Relaxed structures: P63/mcm Y5Si3(10-10) on C2/m Ni3Sn4(001)

2 cells of Y5Si3(10-10) on 4 of Ni3Sn4(001), with [1-210] along [010]; the film is strained by −4.2% and −4.9% in the plane and +2.3% along its normal. The learned potential PET-MAD placed the film on the substrate, for up to three pairs of terminations. DFT then relaxed up to 6 Å on each side of the interface, with the rest of the substrate held and the rest of the film rigid, and the same atoms of each slab alone.

The interface (36 Ni, 24 Si, 48 Sn and 40 Y atoms), relaxed in r2SCAN+rVV10:
148
Lattice="-8.0812 0 0 0 -12.1352 0 0 0 43.2" pbc="T T F"
Ni -4.041 -11.572 7.542
Ni 0 -11.572 7.542
Sn -6.061 -9.985 7.455
Sn -2.021 -9.985 7.455
Ni -6.061 -5.504 7.542
Ni -2.021 -5.504 7.542
Sn -4.041 -3.917 7.455
Sn 0 -3.917 7.455
Sn -4.042 -7.096 7.914
Sn -0.002 -7.096 7.914
Sn -6.063 -1.028 7.914
Sn -2.022 -1.028 7.914
Ni -4.042 -9.399 8.963
Ni -0.001 -9.399 8.963
Ni -6.062 -3.331 8.963
Ni -2.022 -3.331 8.963
Sn -4.04 -11.771 9.989
Sn 0 -11.771 9.989
Sn -6.061 -5.703 9.989
Sn -2.02 -5.703 9.989
Sn -6.062 -8.942 10.512
Sn -2.021 -8.942 10.512
Sn -4.041 -2.874 10.512
Sn -0.001 -2.874 10.512
Ni -4.04 -7.268 10.679
Ni 0 -7.268 10.679
Ni -6.061 -1.2 10.679
Ni -2.02 -1.2 10.679
Ni -6.061 -6.859 12.312
Ni -2.02 -6.859 12.312
Ni -4.041 -0.791 12.312
Ni 0 -0.791 12.312
Sn -6.061 -11.22 12.428
Sn -2.02 -11.22 12.428
Sn -4.041 -5.152 12.428
Sn 0 -5.152 12.428
Sn -4.041 -8.427 13.059
Sn 0 -8.427 13.059
Sn -6.061 -2.36 13.059
Sn -2.02 -2.36 13.059
Ni -4.041 -10.773 14.001
Ni 0 -10.773 14.001
Ni -6.061 -4.705 14.001
Ni -2.02 -4.705 14.001
Sn -6.061 -7.05 14.942
Sn -2.02 -7.05 14.942
Sn -4.041 -0.982 14.942
Sn 0 -0.982 14.942
Sn -6.061 -10.325 15.574
Sn -2.02 -10.325 15.574
Sn -4.041 -4.258 15.574
Sn 0 -4.258 15.574
Ni -4.041 -8.619 15.689
Ni 0 -8.619 15.689
Ni -6.061 -2.551 15.689
Ni -2.02 -2.551 15.689
Ni -8.071 -2.184 17.348
Ni -4.039 -2.094 17.313
Ni -6.089 -8.227 17.363
Ni -1.98 -8.2 17.361
Sn -6.056 -0.463 17.442
Sn -4.106 -6.56 17.484
Sn -0.021 -6.517 17.52
Sn -1.92 -0.465 17.456
Sn -6.037 -3.763 17.914
Sn -3.967 -9.777 17.982
Sn -2.1 -3.667 18.071
Sn -8.044 -9.789 18.173
Ni -3.893 -12.124 18.915
Ni -2.142 -6.036 18.967
Ni -6.14 -6.084 19.135
Ni -8.015 -0.001 19.068
Sn -5.91 -8.466 19.982
Sn -1.858 -8.345 20.004
Sn -0.122 -2.366 20.045
Sn -4.229 -2.248 20.001
Sn -5.854 -11.585 20.331
Ni -6.195 -3.975 20.328
Ni -3.771 -9.993 20.485
Sn -0.29 -5.329 20.564
Ni -2.344 -3.847 20.648
Sn -1.9 -11.706 20.668
Sn -4.103 -5.715 20.701
Ni -7.993 -9.813 21.245
Y -7.083 -7.092 22.509
Y -7.392 -0.623 22.56
Y -5.374 -3.654 22.71
Y -5.193 -9.941 22.753
Y -2.397 -2.106 22.831
Y -2.329 -8.264 23.033
Y -1.933 -5.156 23.267
Y -2.121 -11.295 23.653
Si -7.856 -9.718 23.65
Si -4.603 -6.583 23.748
Si -4.763 -0.647 23.747
Si -7.954 -3.232 23.977
Si -0.616 -6.884 25.218
Si -3.787 -3.804 25.24
Si -0.588 -1.057 25.214
Si -3.801 -9.763 25.369
Y -6.387 -11.309 25.708
Y -6.428 -5.21 25.652
Y -6.15 -8.244 25.757
Y -6.081 -2.192 25.87
Y -1.208 -9.621 26.427
Y -3.192 -6.684 26.367
Y -3.195 -0.657 26.41
Y -1.273 -3.676 26.475
Si -7.111 -9.777 28.239
Y -4.17 -9.775 28.239
Si -5.387 -6.726 28.24
Y -0.246 -6.734 28.241
Si -7.111 -3.709 28.239
Y -4.17 -3.708 28.239
Si -5.387 -0.658 28.24
Y -0.246 -0.666 28.241
Y -1.214 -9.769 30.069
Y -3.202 -6.742 30.07
Y -1.214 -3.702 30.069
Y -3.202 -0.675 30.07
Y -6.247 -11.288 30.745
Y -6.249 -8.253 30.741
Y -6.247 -5.221 30.745
Y -6.249 -2.186 30.741
Si -3.79 -9.769 31.14
Si -0.625 -6.738 31.14
Si -3.79 -3.702 31.14
Si -0.625 -0.67 31.14
Si -7.832 -9.774 32.864
Si -4.667 -6.737 32.867
Si -7.832 -3.706 32.864
Si -4.667 -0.669 32.867
Y -2.208 -11.291 33.175
Y -2.209 -8.255 33.179
Y -2.208 -5.223 33.175
Y -2.209 -2.187 33.179
Y -5.254 -9.772 33.836
Y -7.246 -6.74 33.84
Y -5.254 -3.704 33.836
Y -7.246 -0.673 33.84
Si -3.215 -9.776 35.621
Si -1.208 -6.741 35.622
Si -3.215 -3.708 35.621
Si -1.208 -0.674 35.622
Y -0.432 -9.769 35.784
Y -3.989 -6.737 35.79
Y -0.432 -3.702 35.784
Y -3.989 -0.669 35.79

The strained slab of P63/mcm Y5Si3(10-10) alone (24 Si and 40 Y atoms), relaxed in r2SCAN+rVV10:
64
Lattice="-8.0812 0 0 0 -12.1352 0 0 0 26.88" pbc="T T F"
Y -5.125 -9.787 6.892
Y -7.29 -6.753 6.891
Y -5.124 -3.72 6.891
Y -7.288 -0.686 6.892
Y -2.167 -11.306 7.493
Y -2.167 -8.272 7.479
Y -2.168 -5.239 7.5
Y -2.164 -2.205 7.48
Si -7.733 -9.787 7.78
Si -4.683 -6.759 7.781
Si -7.731 -3.72 7.78
Si -4.681 -0.692 7.781
Si -3.732 -9.787 9.538
Si -0.599 -6.758 9.539
Si -3.732 -3.718 9.538
Si -0.599 -0.689 9.539
Y -6.206 -11.306 9.907
Y -6.207 -8.272 9.919
Y -6.205 -5.239 9.907
Y -6.207 -2.204 9.918
Y -1.151 -9.789 10.602
Y -3.18 -6.759 10.604
Y -1.151 -3.72 10.603
Y -3.181 -0.691 10.603
Si -7.069 -9.797 12.432
Y -4.127 -9.795 12.432
Y -0.204 -6.753 12.435
Si -5.344 -6.745 12.433
Si -7.069 -3.729 12.432
Y -4.127 -3.727 12.432
Si -5.344 -0.678 12.433
Y -0.204 -0.686 12.435
Y -1.171 -9.789 14.262
Y -3.16 -6.762 14.263
Y -1.171 -3.722 14.262
Y -3.16 -0.695 14.263
Y -6.205 -11.308 14.938
Y -6.206 -8.273 14.935
Y -6.205 -5.24 14.938
Y -6.206 -2.206 14.935
Si -3.748 -9.789 15.333
Si -0.583 -6.758 15.334
Si -3.748 -3.722 15.333
Si -0.583 -0.69 15.334
Si -7.789 -9.793 17.057
Si -4.625 -6.757 17.061
Si -7.789 -3.726 17.057
Si -4.625 -0.689 17.061
Y -2.166 -11.31 17.369
Y -2.166 -8.275 17.373
Y -2.166 -5.243 17.369
Y -2.166 -2.207 17.373
Y -5.212 -9.792 18.029
Y -7.203 -6.76 18.033
Y -5.212 -3.724 18.029
Y -7.203 -0.693 18.033
Si -3.172 -9.796 19.815
Si -1.166 -6.761 19.816
Si -3.172 -3.728 19.815
Si -1.166 -0.694 19.816
Y -0.39 -9.789 19.978
Y -3.947 -6.757 19.984
Y -0.39 -3.722 19.978
Y -3.947 -0.689 19.984

The interface (36 Ni, 24 Si, 48 Sn and 40 Y atoms), relaxed in r2SCAN+rVV10:
148
Lattice="-8.0812 0 0 0 -12.1352 0 0 0 43.2" pbc="T T F"
Ni -4.041 -11.572 7.638
Ni 0 -11.572 7.638
Sn -6.061 -9.985 7.551
Sn -2.021 -9.985 7.551
Ni -6.061 -5.504 7.638
Ni -2.021 -5.504 7.638
Sn -4.041 -3.917 7.551
Sn 0 -3.917 7.551
Sn -4.042 -7.096 8.01
Sn -0.002 -7.096 8.01
Sn -6.063 -1.028 8.01
Sn -2.022 -1.028 8.01
Ni -4.042 -9.399 9.059
Ni -0.001 -9.399 9.059
Ni -6.062 -3.331 9.059
Ni -2.022 -3.331 9.059
Sn -4.04 -11.771 10.085
Sn 0 -11.771 10.085
Sn -6.061 -5.703 10.085
Sn -2.02 -5.703 10.085
Sn -6.062 -8.942 10.608
Sn -2.021 -8.942 10.608
Sn -4.041 -2.874 10.608
Sn -0.001 -2.874 10.608
Ni -4.04 -7.268 10.775
Ni 0 -7.268 10.775
Ni -6.061 -1.2 10.775
Ni -2.02 -1.2 10.775
Ni -6.061 -6.859 12.408
Ni -2.02 -6.859 12.408
Ni -4.041 -0.791 12.408
Ni 0 -0.791 12.408
Sn -6.061 -11.22 12.524
Sn -2.02 -11.22 12.524
Sn -4.041 -5.152 12.524
Sn 0 -5.152 12.524
Sn -4.041 -8.427 13.155
Sn 0 -8.427 13.155
Sn -6.061 -2.36 13.155
Sn -2.02 -2.36 13.155
Ni -4.041 -10.773 14.097
Ni 0 -10.773 14.097
Ni -6.061 -4.705 14.097
Ni -2.02 -4.705 14.097
Sn -6.061 -7.05 15.038
Sn -2.02 -7.05 15.038
Sn -4.041 -0.982 15.038
Sn 0 -0.982 15.038
Sn -6.061 -10.325 15.67
Sn -2.02 -10.325 15.67
Sn -4.041 -4.258 15.67
Sn 0 -4.258 15.67
Ni -4.041 -8.619 15.785
Ni 0 -8.619 15.785
Ni -6.061 -2.551 15.785
Ni -2.02 -2.551 15.785
Ni -2.032 -8.181 17.435
Ni -8.063 -2.157 17.434
Ni -4.043 -2.138 17.393
Ni -6.084 -8.234 17.508
Sn -8.066 -6.52 17.528
Sn -4.082 -6.54 17.491
Sn -6.076 -0.469 17.479
Sn -2.001 -0.459 17.509
Sn -6.031 -3.73 18.148
Sn -4.06 -9.766 18.174
Sn -0.046 -9.718 18.239
Sn -2.016 -3.645 18.174
Ni -4.038 -12.132 18.974
Ni -2.01 -6.032 19.009
Ni -0.021 -12.129 19.075
Ni -6.081 -6.082 19.128
Sn -2.216 -8.313 20.133
Sn -7.954 -2.326 20.116
Sn -4.076 -2.261 20.053
Sn -6.018 -8.371 20.292
Sn -6.075 -11.47 20.379
Sn -3.946 -5.571 20.473
Sn -2.059 -11.799 20.613
Sn -0.102 -5.423 20.563
Ni -4.013 -10.057 20.8
Ni -0.237 -9.94 20.842
Ni -5.933 -3.952 20.782
Ni -2.035 -3.722 20.763
Si -1.575 -2.284 22.502
Si -1.243 -8.518 22.604
Si -4.651 -11.401 22.658
Si -4.839 -5.013 22.775
Y -7.331 -0.65 22.788
Y -6.992 -6.811 22.929
Y -7.33 -3.736 23.142
Y -6.913 -9.837 23.19
Y -4.037 -8.345 23.23
Y -2.06 -5.405 23.272
Y -4.205 -2.248 23.289
Y -2.061 -11.243 23.603
Si -7.96 -11.424 25.443
Y -5 -11.414 25.434
Y -1.143 -8.276 25.399
Si -6.216 -8.217 25.436
Si -8.011 -5.38 25.406
Y -1.213 -2.206 25.395
Si -6.289 -2.142 25.38
Y -4.998 -5.274 25.475
Y -4.074 -8.331 27.218
Y -2.057 -5.264 27.238
Y -4.108 -2.227 27.234
Y -2.052 -11.335 27.274
Y -7.119 -9.823 27.9
Y -7.117 -6.79 27.904
Y -7.119 -3.756 27.9
Y -7.117 -0.723 27.904
Si -4.655 -11.337 28.324
Si -1.5 -8.31 28.324
Si -4.655 -5.269 28.324
Si -1.5 -2.242 28.324
Si -0.618 -11.341 29.947
Si -0.618 -5.273 29.947
Si -5.538 -8.309 29.951
Si -5.538 -2.241 29.951
Y -3.078 -9.825 30.375
Y -3.08 -6.791 30.369
Y -3.078 -3.757 30.375
Y -3.08 -0.724 30.369
Y -6.125 -11.341 31.038
Y -0.035 -8.31 31.04
Y -6.125 -5.273 31.038
Y -0.035 -2.243 31.04
Y -0.985 -11.348 32.839
Y -5.177 -8.307 32.843
Y -0.985 -5.281 32.839
Y -5.177 -2.239 32.843
Si -3.983 -11.343 32.885
Si -2.18 -8.304 32.885
Si -3.983 -5.276 32.885
Si -2.18 -2.237 32.885
Y -6.141 -11.345 34.855
Y -0.021 -8.312 34.855
Y -6.141 -5.277 34.855
Y -0.021 -2.244 34.855
Y -3.08 -9.823 35.323
Y -3.082 -6.791 35.329
Y -3.08 -3.755 35.323
Y -3.082 -0.724 35.329
Si -0.73 -11.345 35.678
Si -5.435 -8.308 35.683
Si -0.73 -5.277 35.678
Si -5.435 -2.241 35.683

The strained slab of P63/mcm Y5Si3(10-10) alone (24 Si and 40 Y atoms), relaxed in r2SCAN+rVV10:
64
Lattice="-8.0812 0 0 0 -12.1352 0 0 0 26.88" pbc="T T F"
Si -4.782 -11.337 6.884
Si -1.401 -8.304 6.884
Si -4.782 -5.269 6.884
Si -1.401 -2.236 6.884
Y -7.128 -9.814 7.279
Y -7.137 -6.781 7.272
Y -7.128 -3.747 7.279
Y -7.137 -0.714 7.272
Y -2.093 -11.329 7.716
Y -4.091 -8.295 7.716
Y -2.093 -5.261 7.716
Y -4.091 -2.227 7.716
Si -8.004 -11.334 9.714
Y -5.015 -11.334 9.712
Si -6.26 -8.294 9.714
Y -1.169 -8.297 9.712
Si -8.004 -5.266 9.714
Y -5.015 -5.266 9.712
Si -6.26 -2.227 9.714
Y -1.169 -2.23 9.712
Y -2.082 -11.332 11.524
Y -4.102 -8.299 11.524
Y -2.082 -5.264 11.524
Y -4.102 -2.231 11.524
Y -7.133 -9.814 12.203
Y -7.131 -6.781 12.207
Y -7.133 -3.746 12.203
Y -7.131 -0.714 12.207
Si -4.669 -11.327 12.628
Si -1.513 -8.3 12.627
Si -4.669 -5.26 12.628
Si -1.513 -2.233 12.627
Si -0.632 -11.331 14.25
Si -5.552 -8.3 14.255
Si -0.632 -5.264 14.25
Si -5.552 -2.232 14.255
Y -3.091 -9.815 14.678
Y -3.093 -6.782 14.672
Y -3.091 -3.748 14.678
Y -3.093 -0.715 14.672
Y -6.138 -11.331 15.341
Y -0.048 -8.301 15.344
Y -6.138 -5.264 15.341
Y -0.048 -2.233 15.344
Y -0.999 -11.339 17.143
Y -5.19 -8.297 17.147
Y -0.999 -5.271 17.143
Y -5.19 -2.23 17.147
Si -3.996 -11.334 17.189
Si -2.193 -8.295 17.189
Si -3.996 -5.266 17.189
Si -2.193 -2.227 17.189
Y -6.154 -11.335 19.158
Y -0.035 -8.303 19.158
Y -6.154 -5.268 19.158
Y -0.035 -2.235 19.158
Y -3.094 -9.813 19.627
Y -3.096 -6.782 19.633
Y -3.094 -3.746 19.627
Y -3.096 -0.714 19.633
Si -0.743 -11.335 19.981
Si -5.448 -8.299 19.986
Si -0.743 -5.268 19.981
Si -5.448 -2.232 19.986

The interface (36 Ni, 24 Si, 48 Sn and 40 Y atoms), relaxed in r2SCAN+rVV10:
148
Lattice="-8.0812 0 0 0 -12.1352 0 0 0 43.2" pbc="T T F"
Sn -6.061 -9.985 7.494
Sn -2.021 -9.985 7.494
Sn -4.041 -3.917 7.494
Sn 0 -3.917 7.494
Ni -4.041 -11.572 7.581
Ni 0 -11.572 7.581
Ni -6.061 -5.504 7.581
Ni -2.021 -5.504 7.581
Sn -4.042 -7.096 7.953
Sn -0.002 -7.096 7.953
Sn -6.063 -1.028 7.953
Sn -2.022 -1.028 7.953
Ni -4.042 -9.399 9.003
Ni -0.001 -9.399 9.003
Ni -6.062 -3.331 9.003
Ni -2.022 -3.331 9.003
Sn -4.04 -11.771 10.028
Sn 0 -11.771 10.028
Sn -6.061 -5.703 10.028
Sn -2.02 -5.703 10.028
Sn -6.062 -8.942 10.552
Sn -2.021 -8.942 10.552
Sn -4.041 -2.874 10.552
Sn -0.001 -2.874 10.552
Ni -4.04 -7.268 10.719
Ni 0 -7.268 10.719
Ni -6.061 -1.2 10.719
Ni -2.02 -1.2 10.719
Ni -6.061 -6.859 12.352
Ni -2.02 -6.859 12.352
Ni -4.041 -0.791 12.352
Ni 0 -0.791 12.352
Sn -6.061 -11.22 12.467
Sn -2.02 -11.22 12.467
Sn -4.041 -5.152 12.467
Sn 0 -5.152 12.467
Sn -4.041 -8.427 13.099
Sn 0 -8.427 13.099
Sn -6.061 -2.36 13.099
Sn -2.02 -2.36 13.099
Ni -4.041 -10.773 14.04
Ni 0 -10.773 14.04
Ni -6.061 -4.705 14.04
Ni -2.02 -4.705 14.04
Sn -6.061 -7.05 14.981
Sn -2.02 -7.05 14.981
Sn -4.041 -0.982 14.981
Sn 0 -0.982 14.981
Sn -6.061 -10.325 15.613
Sn -2.02 -10.325 15.613
Sn -4.041 -4.258 15.613
Sn 0 -4.258 15.613
Ni -4.041 -8.619 15.728
Ni 0 -8.619 15.728
Ni -6.061 -2.551 15.728
Ni -2.02 -2.551 15.728
Ni -6.095 -8.213 17.394
Ni -1.98 -8.23 17.4
Ni -8.077 -2.137 17.379
Ni -4.026 -2.112 17.359
Sn -4.047 -6.572 17.492
Sn -0.002 -6.539 17.497
Sn -6.096 -0.452 17.555
Sn -1.941 -0.455 17.568
Sn -4.028 -9.826 17.883
Sn -2.042 -3.738 18.047
Sn -6.034 -3.673 18.085
Sn -8.072 -9.756 18.275
Ni -6.085 -6.059 19.029
Ni -2.021 -6.117 19.027
Ni -3.988 -0.015 18.989
Ni -8.06 -12.108 19.298
Sn -3.986 -2.281 20.032
Sn -5.943 -8.377 20.139
Sn -0.069 -2.381 20.073
Sn -2.004 -8.414 20.205
Ni -4.003 -10.038 20.259
Sn -4.045 -5.758 20.545
Sn -0.038 -5.345 20.538
Ni -2.101 -3.959 20.583
Ni -5.997 -3.938 20.594
Sn -5.88 -11.676 20.692
Sn -2.108 -11.61 20.82
Ni -7.956 -9.967 20.944
Y -7.942 -7.447 22.557
Y -3.894 -9.593 22.707
Y -3.855 -3.761 22.735
Si -6.61 -3.187 22.662
Y -8.03 -0.597 22.651
Si -5.04 -6.839 22.905
Si -5.215 -1.107 22.862
Si -6.805 -10.055 22.964
Y -0.798 -3.826 24.469
Y -0.887 -9.939 24.641
Y -2.962 -0.779 24.602
Y -2.897 -6.821 24.652
Y -5.903 -8.375 25.244
Y -5.949 -5.322 25.182
Y -5.927 -11.421 25.296
Y -5.962 -2.304 25.342
Si -0.299 -6.867 25.561
Si -3.386 -3.806 25.611
Si -0.378 -0.796 25.597
Si -3.458 -9.904 25.654
Si -7.507 -9.885 27.308
Si -4.342 -6.83 27.293
Si -7.51 -3.853 27.277
Si -4.335 -0.792 27.309
Y -1.881 -11.409 27.706
Y -1.878 -8.375 27.712
Y -1.881 -5.342 27.706
Y -1.878 -2.307 27.712
Y -4.926 -9.89 28.382
Y -6.913 -6.859 28.384
Y -4.926 -3.823 28.382
Y -6.913 -0.792 28.384
Y -7.881 -9.896 30.21
Si -2.741 -9.897 30.211
Y -3.958 -6.854 30.213
Si -1.017 -6.846 30.212
Y -7.881 -3.828 30.21
Si -2.741 -3.83 30.211
Y -3.958 -0.786 30.213
Si -1.017 -0.778 30.212
Y -4.927 -9.891 32.02
Y -6.911 -6.861 32.02
Y -4.927 -3.824 32.02
Y -6.911 -0.793 32.02
Y -1.875 -11.407 32.7
Y -1.879 -8.373 32.691
Y -1.875 -5.339 32.7
Y -1.879 -2.305 32.691
Si -7.494 -9.887 33.138
Si -4.344 -6.856 33.139
Si -7.494 -3.819 33.138
Si -4.344 -0.788 33.139
Si -3.429 -9.891 34.822
Si -0.331 -6.859 34.82
Si -3.429 -3.823 34.822
Si -0.331 -0.791 34.82
Y -5.92 -11.406 35.132
Y -5.92 -8.372 35.138
Y -5.92 -5.338 35.132
Y -5.92 -2.305 35.138
Y -0.822 -9.885 35.746
Y -2.935 -6.852 35.745
Y -0.822 -3.818 35.746
Y -2.935 -0.784 35.745

The strained slab of P63/mcm Y5Si3(10-10) alone (24 Si and 40 Y atoms), relaxed in r2SCAN+rVV10:
64
Lattice="-8.0812 0 0 0 -12.1352 0 0 0 26.88" pbc="T T F"
Y -4.025 -9.629 6.861
Y -7.749 -7.125 6.861
Y -3.915 -3.98 6.897
Y -7.858 -0.634 6.897
Si -6.804 -9.897 7.124
Si -4.97 -6.855 7.123
Si -6.629 -3.294 7.116
Si -5.143 -1.32 7.116
Y -0.869 -9.931 8.814
Y -2.823 -6.82 8.813
Y -0.776 -3.77 8.769
Y -2.916 -0.845 8.77
Y -5.89 -11.433 9.429
Y -5.883 -5.318 9.426
Y -5.886 -8.375 9.573
Si -3.448 -9.911 9.804
Si -0.244 -6.839 9.804
Si -3.368 -3.845 9.799
Y -5.886 -2.308 9.762
Si -0.323 -0.77 9.799
Si -7.473 -9.92 11.527
Si -4.3 -6.83 11.527
Si -7.487 -3.884 11.539
Si -4.286 -0.733 11.54
Y -1.846 -11.409 11.931
Y -1.844 -8.375 11.937
Y -1.846 -5.341 11.931
Y -1.844 -2.307 11.937
Y -4.892 -9.89 12.607
Y -6.879 -6.859 12.609
Y -4.892 -3.822 12.607
Y -6.879 -0.791 12.609
Y -7.847 -9.895 14.435
Si -2.707 -9.897 14.435
Y -3.924 -6.854 14.438
Si -0.983 -6.845 14.436
Y -7.847 -3.828 14.435
Si -2.707 -3.829 14.435
Y -3.924 -0.786 14.438
Si -0.983 -0.778 14.436
Y -4.893 -9.891 16.245
Y -6.877 -6.86 16.245
Y -4.893 -3.823 16.245
Y -6.877 -0.793 16.245
Y -1.841 -11.407 16.925
Y -1.845 -8.373 16.916
Y -1.841 -5.339 16.925
Y -1.845 -2.305 16.916
Si -7.46 -9.886 17.363
Si -4.31 -6.855 17.364
Si -7.46 -3.819 17.363
Si -4.31 -0.788 17.364
Si -3.394 -9.89 19.047
Si -0.297 -6.859 19.044
Si -3.394 -3.823 19.047
Si -0.297 -0.791 19.044
Y -5.886 -11.406 19.356
Y -5.886 -8.372 19.363
Y -5.886 -5.338 19.356
Y -5.886 -2.304 19.363
Y -0.788 -9.885 19.971
Y -2.901 -6.852 19.97
Y -0.788 -3.817 19.971
Y -2.901 -0.784 19.97
